Relaxed structures: Fm-3m NaCl(110) on P63/mmc LiO(0001)

4 cells of NaCl(110) on 10 of LiO(0001), with [001] along [01-10]; the film is strained by −1.3% and −3.3% in the plane and +1.7% along its normal. The learned potential PET-MAD placed the film on the substrate, for up to three pairs of terminations. DFT then relaxed up to 6 Å on each side of the interface, with the rest of the substrate held and the rest of the film rigid, and the same atoms of each slab alone.

The interface (40 Cl, 100 Li, 40 Na and 100 O atoms), relaxed in r2SCAN+rVV10:
280
Lattice="-4.6507 -2.6851 0 7.7511 -13.4254 0 0 0 51.2" pbc="T T F"
Li 6.17 -10.761 6.774
Li 4.62 -8.076 6.774
Li 3.07 -5.391 6.774
Li 1.52 -2.706 6.774
Li -0.031 -0.021 6.774
O 3.059 -14.349 7.349
O 1.508 -11.664 7.349
O -0.042 -8.979 7.349
O -1.592 -6.294 7.349
O -3.142 -3.609 7.349
O 4.719 -11.6 7.505
O 3.168 -8.915 7.505
O 1.618 -6.23 7.505
O 0.068 -3.545 7.505
O -1.482 -0.86 7.505
Li 4.745 -15.159 8.035
Li 3.195 -12.474 8.035
Li 1.645 -9.789 8.035
Li 0.094 -7.104 8.035
Li -1.456 -4.419 8.035
Li 6.118 -12.58 8.256
Li 4.568 -9.895 8.256
Li 3.018 -7.21 8.256
Li 1.468 -4.525 8.256
Li -0.083 -1.84 8.256
O 3.075 -14.334 8.875
O 1.524 -11.649 8.875
O -0.026 -8.964 8.875
O -1.576 -6.279 8.875
O -3.126 -3.594 8.875
O 4.668 -11.626 9.03
O 3.118 -8.941 9.03
O 1.567 -6.256 9.03
O 0.017 -3.571 9.03
O -1.533 -0.886 9.03
Li 1.56 -13.421 10.048
Li 0.009 -10.736 10.048
Li -1.541 -8.051 10.048
Li -3.091 -5.366 10.048
Li -4.641 -2.681 10.048
Li 4.637 -13.432 10.064
Li 3.087 -10.747 10.064
Li 1.537 -8.062 10.064
Li -0.013 -5.377 10.064
Li -1.563 -2.692 10.064
O 3.1 -12.53 11.169
O 6.201 -12.53 11.169
O 1.55 -9.845 11.169
O 4.651 -9.845 11.169
O 0 -7.16 11.169
O 3.1 -7.16 11.169
O -1.55 -4.475 11.169
O 1.55 -4.475 11.169
O -3.1 -1.79 11.169
O 0 -1.79 11.169
Li 3.1 -14.32 11.938
Li 1.55 -11.635 11.938
Li 4.651 -11.635 11.938
Li 0 -8.95 11.938
Li 3.1 -8.95 11.938
Li -1.55 -6.265 11.938
Li 1.55 -6.265 11.938
Li -3.1 -3.58 11.938
Li 0 -3.58 11.938
Li -1.55 -0.895 11.938
O 3.1 -12.53 12.708
O 6.201 -12.53 12.708
O 1.55 -9.845 12.708
O 4.651 -9.845 12.708
O 0 -7.16 12.708
O 3.1 -7.16 12.708
O -1.55 -4.475 12.708
O 1.55 -4.475 12.708
O -3.1 -1.79 12.708
O 0 -1.79 12.708
Li 4.651 -13.425 13.829
Li 3.1 -10.74 13.829
Li 6.201 -10.74 13.829
Li 1.55 -8.055 13.829
Li 4.651 -8.055 13.829
Li 0 -5.37 13.829
Li 3.1 -5.37 13.829
Li -1.55 -2.685 13.829
Li 1.55 -2.685 13.829
Li 0 0 13.829
O 3.1 -14.32 14.95
O 1.55 -11.635 14.95
O 4.651 -11.635 14.95
O 0 -8.95 14.95
O 3.1 -8.95 14.95
O -1.55 -6.265 14.95
O 1.55 -6.265 14.95
O -3.1 -3.58 14.95
O 0 -3.58 14.95
O -1.55 -0.895 14.95
Li 3.1 -12.53 15.72
Li 6.201 -12.53 15.72
Li 1.55 -9.845 15.72
Li 4.651 -9.845 15.72
Li 0 -7.16 15.72
Li 3.1 -7.16 15.72
Li -1.55 -4.475 15.72
Li 1.55 -4.475 15.72
Li -3.1 -1.79 15.72
Li 0 -1.79 15.72
O 3.1 -14.32 16.489
O 1.55 -11.635 16.489
O 4.651 -11.635 16.489
O 0 -8.95 16.489
O 3.1 -8.95 16.489
O -1.55 -6.265 16.489
O 1.55 -6.265 16.489
O -3.1 -3.58 16.489
O 0 -3.58 16.489
O -1.55 -0.895 16.489
Li 4.651 -13.425 17.61
Li 3.1 -10.74 17.61
Li 6.201 -10.74 17.61
Li 1.55 -8.055 17.61
Li 4.651 -8.055 17.61
Li 0 -5.37 17.61
Li 3.1 -5.37 17.61
Li -1.55 -2.685 17.61
Li 1.55 -2.685 17.61
Li 0 0 17.61
O 3.1 -12.53 18.731
O 6.201 -12.53 18.731
O 1.55 -9.845 18.731
O 4.651 -9.845 18.731
O 0 -7.16 18.731
O 3.1 -7.16 18.731
O -1.55 -4.475 18.731
O 1.55 -4.475 18.731
O -3.1 -1.79 18.731
O 0 -1.79 18.731
Li 3.1 -14.32 19.501
Li 1.55 -11.635 19.501
Li 4.651 -11.635 19.501
Li 0 -8.95 19.501
Li 3.1 -8.95 19.501
Li -1.55 -6.265 19.501
Li 1.55 -6.265 19.501
Li -3.1 -3.58 19.501
Li 0 -3.58 19.501
Li -1.55 -0.895 19.501
O 3.101 -12.532 20.26
O 6.204 -12.528 20.261
O 1.548 -9.847 20.257
O 4.649 -9.845 20.258
O -0.003 -7.161 20.257
O 3.098 -7.162 20.256
O -1.552 -4.474 20.259
O 1.55 -4.477 20.257
O -3.099 -1.789 20.262
O 0.003 -1.789 20.26
Li 4.685 -13.421 21.418
Li 3.118 -10.751 21.392
Li 6.192 -10.748 21.395
Li 1.551 -8.057 21.378
Li 4.628 -8.07 21.356
Li -0.001 -5.353 21.39
Li 3.075 -5.384 21.354
Li -1.532 -2.659 21.417
Li 1.537 -2.691 21.389
Li 0 -0.003 21.424
O 1.566 -11.651 22.482
O 4.666 -11.632 22.507
O -0.013 -8.961 22.451
O 3.075 -8.97 22.488
O 1.518 -6.282 22.487
O -1.559 -6.249 22.475
O 0.005 -3.573 22.504
O -1.52 -0.878 22.517
O 3.128 -14.319 22.587
O -3.087 -3.556 22.57
Li 1.462 -9.907 23.206
Li -0.1 -7.212 23.201
Li 3.062 -12.569 23.267
Li 4.697 -9.784 23.316
Li 3.157 -7.126 23.307
Li -1.611 -4.495 23.258
Li 1.624 -4.465 23.313
Li -3.121 -1.802 23.316
Li 6.251 -12.486 23.36
Li 0.069 -1.775 23.357
O 1.59 -11.624 24.009
O 4.601 -11.627 24.029
O 3.044 -8.962 24.008
O 0.026 -8.938 23.978
O 1.511 -6.307 24.006
O -1.522 -6.241 24.002
O -0.019 -3.633 24.026
O -1.573 -0.913 24.041
O 3.136 -14.3 24.123
O -3.064 -3.557 24.104
Li 1.52 -8.069 24.657
Li 0.005 -5.436 24.742
Li 3.047 -10.698 24.768
Li 4.607 -13.378 24.975
Li -1.524 -2.761 24.954
Na 0.012 -0.03 25.877
Na 5.923 -10.323 26.022
Na 1.837 -3.253 26.088
Na 3.897 -6.786 26.301
Cl 3.551 -11.632 26.714
Cl -0.493 -4.625 26.726
Cl -2.347 -1.402 26.692
Cl 1.562 -8.128 26.81
Cl 6.786 -11.855 28.308
Cl 4.867 -8.516 28.304
Cl 2.869 -5.054 28.297
Cl 0.929 -1.708 28.317
Na 4.465 -13.205 28.644
Na 2.545 -9.865 28.577
Na 0.541 -6.391 28.57
Na -1.403 -3.039 28.641
Na 5.808 -10.155 30.395
Na 3.864 -6.785 30.381
Na 1.916 -3.413 30.395
Na -0.018 -0.07 30.405
Cl 3.482 -11.497 30.513
Cl 1.538 -8.126 30.481
Cl -0.409 -4.756 30.508
Cl -2.343 -1.412 30.544
Na 4.442 -13.161 32.463
Cl 6.768 -11.818 32.463
Na 2.504 -9.805 32.463
Cl 4.83 -8.462 32.463
Na 0.567 -6.448 32.463
Cl 2.892 -5.106 32.463
Na -1.371 -3.092 32.463
Cl 0.954 -1.749 32.463
Cl 3.473 -11.483 34.458
Na 5.799 -10.14 34.458
Cl 1.536 -8.126 34.458
Na 3.861 -6.784 34.458
Cl -0.402 -4.77 34.458
Na 1.923 -3.428 34.458
Cl -2.34 -1.414 34.458
Na -0.015 -0.071 34.458
Na 4.442 -13.161 36.454
Cl 6.768 -11.818 36.454
Na 2.504 -9.805 36.454
Cl 4.83 -8.462 36.454
Na 0.567 -6.448 36.454
Cl 2.892 -5.106 36.454
Na -1.371 -3.092 36.454
Cl 0.954 -1.749 36.454
Cl 3.473 -11.483 38.449
Na 5.799 -10.14 38.449
Cl 1.536 -8.126 38.449
Na 3.861 -6.784 38.449
Cl -0.402 -4.77 38.449
Na 1.923 -3.428 38.449
Cl -2.34 -1.414 38.449
Na -0.015 -0.071 38.449
Na 4.442 -13.158 40.409
Na 2.505 -9.802 40.409
Na 0.567 -6.445 40.409
Na -1.371 -3.089 40.409
Cl 6.77 -11.818 40.462
Cl 4.832 -8.462 40.462
Cl 2.894 -5.106 40.462
Cl 0.957 -1.749 40.462
Cl 3.476 -11.479 42.401
Cl 1.538 -8.123 42.401
Cl -0.399 -4.767 42.401
Cl -2.337 -1.41 42.401
Na 5.801 -10.138 42.516
Na 3.864 -6.782 42.516
Na 1.926 -3.425 42.516
Na -0.012 -0.069 42.516
Na 4.445 -13.158 44.258
Na 2.507 -9.801 44.258
Na 0.569 -6.445 44.258
Na -1.369 -3.089 44.258
Cl 6.773 -11.817 44.471
Cl 4.835 -8.46 44.471
Cl 2.897 -5.104 44.471
Cl 0.959 -1.748 44.471

The strained slab of Fm-3m NaCl(110) alone (40 Cl and 40 Na atoms), relaxed in r2SCAN+rVV10:
80
Lattice="-4.6507 -2.6851 0 7.7511 -13.4254 0 0 0 32" pbc="T T F"
Cl 3.474 -11.486 6.986
Cl 1.536 -8.13 6.986
Cl -0.401 -4.773 6.986
Cl -2.339 -1.417 6.986
Na 5.797 -10.142 7.197
Na 3.859 -6.785 7.197
Na 1.921 -3.429 7.197
Na -0.016 -0.073 7.197
Na 4.441 -13.163 8.94
Na 2.503 -9.806 8.94
Na 0.566 -6.45 8.94
Na -1.372 -3.094 8.94
Cl 6.766 -11.819 9.054
Cl 4.828 -8.463 9.054
Cl 2.89 -5.107 9.054
Cl 0.952 -1.75 9.054
Cl 3.472 -11.486 10.996
Na 5.796 -10.142 11.044
Cl 1.534 -8.13 10.996
Na 3.858 -6.785 11.044
Cl -0.404 -4.774 10.996
Na 1.92 -3.429 11.044
Cl -2.341 -1.418 10.996
Na -0.018 -0.073 11.044
Na 4.439 -13.165 13.006
Cl 6.765 -11.822 13.006
Na 2.502 -9.808 13.006
Cl 4.827 -8.466 13.006
Na 0.564 -6.452 13.006
Cl 2.889 -5.109 13.006
Na -1.374 -3.096 13.006
Cl 0.951 -1.753 13.006
Cl 3.47 -11.486 15.002
Na 5.796 -10.144 15.002
Cl 1.533 -8.13 15.002
Na 3.858 -6.787 15.002
Cl -0.405 -4.774 15.002
Na 1.92 -3.431 15.002
Cl -2.343 -1.417 15.002
Na -0.017 -0.075 15.002
Na 4.439 -13.165 16.997
Cl 6.765 -11.822 16.997
Na 2.502 -9.808 16.997
Cl 4.827 -8.466 16.997
Na 0.564 -6.452 16.997
Cl 2.889 -5.109 16.997
Na -1.374 -3.096 16.997
Cl 0.951 -1.753 16.997
Cl 3.47 -11.486 18.993
Na 5.796 -10.144 18.993
Cl 1.533 -8.13 18.993
Na 3.858 -6.787 18.993
Cl -0.405 -4.774 18.993
Na 1.92 -3.431 18.993
Cl -2.343 -1.417 18.993
Na -0.017 -0.075 18.993
Na 4.439 -13.162 20.953
Cl 6.767 -11.822 21.005
Na 2.502 -9.805 20.953
Cl 4.829 -8.466 21.005
Na 0.564 -6.449 20.953
Cl 2.891 -5.109 21.005
Na -1.374 -3.093 20.953
Cl 0.954 -1.753 21.005
Cl 3.473 -11.483 22.945
Cl 1.535 -8.127 22.945
Cl -0.402 -4.77 22.945
Cl -2.34 -1.414 22.945
Na 5.798 -10.142 23.059
Na 3.861 -6.785 23.059
Na 1.923 -3.429 23.059
Na -0.015 -0.073 23.059
Na 4.442 -13.161 24.801
Na 2.504 -9.805 24.801
Na 0.566 -6.449 24.801
Na -1.371 -3.092 24.801
Cl 6.77 -11.82 25.015
Cl 4.832 -8.464 25.015
Cl 2.894 -5.108 25.015
Cl 0.957 -1.751 25.015
